Relaxed structures: Cu5PdNi2

In Cu5PdNi2, every Pd atom was replaced by Co, Ag or Pt. Each began in the structure of Cu5PdNi2, and the atoms and the lattice relaxed within its symmetry.

Cu5PdNi2 (I4/mmm), relaxed in r2SCAN (our DFT code):
{"group": "I4/mmm", "cell": {"a": 3.606, "c": 14.298}, "sites": [["Cu", "2a", 0, 0, 0], ["Cu", "8g", 0, 0.5, 0.1313], ["Ni", "4e", 0, 0, 0.2502], ["Pd", "2b", 0, 0, 0.5]]}

Cu5PdNi2 (I4/mmm), relaxed in PBEsol (our DFT code):
{"group": "I4/mmm", "cell": {"a": 3.592, "c": 14.243}, "sites": [["Cu", "2a", 0, 0, 0], ["Cu", "8g", 0, 0.5, 0.131], ["Ni", "4e", 0, 0, 0.2503], ["Pd", "2b", 0, 0, 0.5]]}

Cu5PdNi2 (I4/mmm), relaxed in rev-vdW-DF2 (VASP):
{"group": "I4/mmm", "cell": {"a": 3.631, "c": 14.38}, "sites": [["Cu", "2a", 0, 0, 0], ["Cu", "8g", 0, 0.5, 0.1311], ["Ni", "4e", 0, 0, 0.2503], ["Pd", "2b", 0, 0, 0.5]]}

Cu5PdNi2 (I4/mmm), relaxed in vdW-DF3-opt1 (Quantum ESPRESSO):
{"group": "I4/mmm", "cell": {"a": 3.599, "c": 14.254}, "sites": [["Cu", "2a", 0, 0, 0], ["Cu", "8g", 0, 0.5, 0.1313], ["Ni", "4e", 0, 0, 0.2503], ["Pd", "2b", 0, 0, 0.5]]}

Cu5PdNi2 (I4/mmm), relaxed in HSE06 (our DFT code):
{"group": "I4/mmm", "cell": {"a": 3.64, "c": 14.432}, "sites": [["Cu", "2a", 0, 0, 0], ["Cu", "8g", 0, 0.5, 0.1315], ["Ni", "4e", 0, 0, 0.2501], ["Pd", "2b", 0, 0, 0.5]]}

CoCu5Ni2 (I4/mmm), spin-polarized, relaxed in PBEsol (our DFT code):
{"group": "I4/mmm", "cell": {"a": 3.532, "c": 14.033}, "sites": [["Co", "2b", 0, 0, 0.5], ["Cu", "2a", 0, 0, 0], ["Cu", "8g", 0, 0.5, 0.1263], ["Ni", "4e", 0, 0, 0.2505]]}

Cu5AgNi2 (I4/mmm), relaxed in PBEsol (our DFT code):
{"group": "I4/mmm", "cell": {"a": 3.636, "c": 14.197}, "sites": [["Ag", "2b", 0, 0, 0.5], ["Cu", "2a", 0, 0, 0], ["Cu", "8g", 0, 0.5, 0.1333], ["Ni", "4e", 0, 0, 0.2502]]}

Cu5PtNi2 (I4/mmm), relaxed in rev-vdW-DF2 (VASP):
{"group": "I4/mmm", "cell": {"a": 3.646, "c": 14.352}, "sites": [["Cu", "2a", 0, 0, 0], ["Cu", "8g", 0, 0.5, 0.1314], ["Ni", "4e", 0, 0, 0.2504], ["Pt", "2b", 0, 0, 0.5]]}

Cu5PtNi2 (I4/mmm), relaxed in vdW-DF3-opt1 (Quantum ESPRESSO):
{"group": "I4/mmm", "cell": {"a": 3.615, "c": 14.224}, "sites": [["Cu", "2a", 0, 0, 0], ["Cu", "8g", 0, 0.5, 0.1315], ["Ni", "4e", 0, 0, 0.2504], ["Pt", "2b", 0, 0, 0.5]]}

Cu5PtNi2 (I4/mmm), relaxed in HSE06 (our DFT code):
{"group": "I4/mmm", "cell": {"a": 3.656, "c": 14.336}, "sites": [["Cu", "2a", 0, 0, 0], ["Cu", "8g", 0, 0.5, 0.1313], ["Ni", "4e", 0, 0, 0.2504], ["Pt", "2b", 0, 0, 0.5]]}
